Relaxed surfaces of Sr8Mn3N8 (C2/m)

Miller indices refer to the conventional cell with roughly a = 18.9 Å, b = 5.3 Å, c = 7.7 Å, beta = 107.0°. A slab's termination, or an adsorbate's site, needn't be the most stable one. Unless it was free, the lattice is the bulk crystal's, which may come from another functional.

A (010) slab (12 Mn, 32 N and 32 Sr atoms, net moment 8 μB), relaxed in r2SCAN:
76
Lattice="7.574 0 0 2.1029 18.0949 0 0 0 23.3733" pbc="T T F"
Sr 3.071 1.629 7.636
Sr 6.606 16.466 7.636
Mn 0 0 7.656
N 5.742 0.535 7.749
Sr 6.503 3.036 7.704
Sr 3.174 15.059 7.704
N 3.935 17.56 7.749
N 1.346 4.209 7.791
Sr 3.676 5.595 7.816
Mn 8.167 5.692 7.841
N 6.511 5.791 7.827
Sr 6.875 8.496 7.764
Sr 2.802 9.599 7.764
N 3.166 12.304 7.827
Mn 1.509 12.403 7.841
Sr 6 12.5 7.816
N 8.331 13.886 7.791
N 1.52 7.102 7.867
N 8.157 10.993 7.867
Sr 5.56 0.552 10.311
N 3.299 1.953 10.254
N 6.069 3.233 10.285
Mn 4.33 3.411 10.252
N 6.673 8.558 10.315
Mn 4.838 9.047 10.326
N 3.004 9.537 10.315
Mn 5.347 14.684 10.252
N 3.608 14.862 10.285
N 6.378 16.141 10.254
Sr 4.117 17.543 10.311
Sr 1.263 3.608 10.371
N 3.623 5.028 10.351
Sr 6.07 5.975 10.449
Sr 3.607 12.12 10.449
N 6.054 13.067 10.351
Sr 8.414 14.487 10.371
Sr 1.801 7.33 10.466
Sr 7.875 10.765 10.466
Sr 3.037 1.717 12.907
Sr 6.343 3.072 12.925
Sr 3.334 15.023 12.925
Sr 6.64 16.378 12.907
Mn 0 0 13.048
N 1.216 4.019 13.022
Sr 3.576 5.44 13.002
Sr 6.101 12.655 13.002
N 8.461 14.076 13.022
N 5.739 0.489 13.058
Mn 8.083 5.636 13.121
N 6.343 5.814 13.089
N 1.54 7.094 13.119
Sr 6.853 8.495 13.062
Sr 2.824 9.599 13.062
N 8.137 11.001 13.119
N 3.334 12.28 13.089
Mn 1.594 12.459 13.121
N 3.937 17.606 13.058
N 3.318 1.946 15.506
N 5.902 3.256 15.546
Mn 4.245 3.356 15.532
Mn 5.432 14.739 15.532
N 3.775 14.839 15.546
N 6.359 16.149 15.506
Sr 5.538 0.552 15.61
Sr 1.162 3.452 15.557
N 3.492 4.839 15.582
N 6.671 8.513 15.624
N 3.006 9.582 15.624
N 6.185 13.256 15.582
Sr 8.515 14.643 15.557
Sr 4.139 17.543 15.61
Sr 5.909 6.011 15.669
Sr 1.768 7.419 15.737
Mn 4.838 9.047 15.717
Sr 7.909 10.676 15.737
Sr 3.768 12.084 15.669

A (11-1) slab (9 Mn, 24 N and 24 Sr atoms, net moment 3 μB), relaxed in r2SCAN:
57
Lattice="9.2531 0 0 -3.7659 9.0676 0 0 0 27.4765" pbc="T T F"
Sr 2.548 3.477 7.921
Sr 3.434 7.2 8.034
N -0.889 5.809 8.43
Sr 7.971 3.023 8.466
Sr -0.485 8.507 8.457
N 7.93 0.392 8.801
N 4.188 1.978 9.116
N 4.332 4.967 9.069
Mn 0.501 5.654 9.259
Mn 0.364 0.181 9.359
Mn 4.995 3.441 9.596
N 1.421 7.135 9.683
N 1.009 4.115 9.842
Sr 6.476 6.078 10.169
Sr 6.041 0.628 10.388
N 6.505 3.34 10.478
N -1.975 8.599 10.483
Sr 2.586 1.818 11.167
Sr 2.924 5.567 11.181
Sr -0.511 3.746 12.009
Sr -0.087 7.543 12.054
N 5.246 6.1 12.647
N 4.685 0.72 12.702
Sr -3.619 8.77 12.711
Sr 5.234 3.303 12.84
N 1.401 5.191 13.324
N 1.154 2.193 13.368
Mn 6.649 5.966 13.607
Mn 6.2 0.29 13.738
Mn 1.985 3.681 13.869
N -1.774 7.454 14.109
N 7.233 4.456 14.153
Sr 3.399 6.344 14.636
Sr 2.999 0.878 14.766
N 3.388 3.548 14.829
N 3.949 8.927 14.774
Sr -0.533 2.105 15.422
Sr -0.109 5.901 15.468
Sr 5.709 4.081 16.295
Sr -3.206 7.83 16.31
N 1.355 1.048 16.994
N 2.128 6.307 16.999
Sr 2.592 9.019 17.088
Sr 2.158 3.569 17.307
N -1.629 5.532 17.635
N 7.212 2.512 17.794
Mn 3.639 6.206 17.88
Mn 2.782 0.398 18.117
Mn -1.121 3.993 18.218
N 4.301 4.68 18.407
N 4.446 7.669 18.361
N 4.469 0.188 18.675
Sr -0.135 1.141 19.019
N 0.269 3.838 19.046
Sr 0.662 6.625 19.011
Sr 5.2 2.447 19.442
Sr 6.085 6.171 19.556

A (201) slab (9 Mn, 24 N and 24 Sr atoms, net moment 3 μB), relaxed in r2SCAN:
57
Lattice="5.3155 0 0 2.6578 13.7165 0 0 0 28.7694" pbc="T T F"
Sr 5.316 1.369 7.763
Sr 5.316 8.414 7.836
N 2.658 9.013 8.016
Sr 5.316 12.364 8.031
N 2.658 1.142 8.166
N 2.658 12.051 8.358
Sr 2.658 3.711 8.489
N 5.316 3.776 8.651
Mn 2.658 10.437 8.875
Mn 5.316 5.54 9.275
Mn 2.658 0.978 9.915
N 5.316 7.309 10.006
Sr 2.658 7.598 10.259
N 5.316 13.072 10.586
N 2.658 10.207 10.655
N 2.658 2.394 10.89
Sr 2.658 12.804 10.926
Sr 5.316 2.717 11.005
Sr 5.316 10.33 11.028
Sr 5.316 6.813 12.567
Sr 2.658 4.219 12.926
N 2.658 6.875 12.923
Sr 2.658 0.566 12.978
N 5.316 0.934 13.101
N 5.316 3.912 13.332
Sr 2.658 9.508 13.354
N 5.316 9.735 13.462
Mn 5.316 2.344 14.07
Mn 5.316 11.385 14.385
Mn 2.658 6.71 14.7
N 5.316 13.036 15.308
N 2.658 5.142 15.438
Sr 2.658 13.263 15.415
N 2.658 8.121 15.669
N 5.316 2.18 15.846
Sr 5.316 4.835 15.844
Sr 5.316 8.488 15.791
Sr 2.658 2.242 16.203
Sr 5.316 12.441 17.741
Sr 2.658 6.337 17.765
Sr 2.658 9.967 17.843
N 5.316 6.66 17.88
N 2.658 12.564 18.114
N 5.316 9.699 18.184
Sr 5.316 1.456 18.51
N 2.658 1.746 18.764
Mn 5.316 8.077 18.854
Mn 2.658 3.515 19.494
Mn 2.658 12.333 19.894
N 2.658 5.279 20.118
Sr 5.316 5.343 20.281
N 2.658 10.72 20.411
N 5.316 7.912 20.604
Sr 5.316 10.407 20.739
N 5.316 0.042 20.753
Sr 2.658 0.641 20.934
Sr 2.658 7.685 21.007

A (110) slab (6 Mn, 16 N and 16 Sr atoms, net moment 2 μB), relaxed in r2SCAN:
38
Lattice="7.574 0 0 -2.7355 9.4297 0 0 0 25.3009" pbc="T T F"
Sr 5.425 0.091 7.721
N 3.367 1.389 8.322
N 5.952 2.521 8.557
Sr 1.173 2.639 8.655
Mn 4.297 2.697 8.693
N 3.581 4.128 9.167
Sr 5.994 5.177 9.348
Sr 1.984 6.136 9.596
Mn 4.64 8.164 9.84
N 2.738 8.505 9.96
N -1.349 7.489 10.368
Sr 2.967 0.008 10.5
Sr 6.299 1.529 11.002
N 1.197 2.444 11.21
Mn 0.512 3.996 11.663
Sr 3.588 3.71 11.778
N 6.344 4.147 11.78
N 1.566 5.383 12.07
Sr -0.726 6.656 12.635
Sr 2.829 7.709 12.666
N 0.536 8.982 13.231
N 6.069 0.788 13.521
Sr 1.251 1.225 13.523
Mn 4.326 0.939 13.638
N 3.642 2.491 14.091
Sr 6.114 3.406 14.299
Sr 1.872 4.927 14.801
N 3.452 6.876 14.933
N -0.635 5.86 15.341
Mn 5.037 6.201 15.46
Sr 0.119 8.229 15.704
Sr 3.683 9.188 15.953
N 1.257 0.807 16.134
Mn 0.541 2.238 16.608
Sr 3.665 2.296 16.646
N 6.46 2.414 16.744
N 1.471 3.546 16.979
Sr -0.586 4.845 17.579
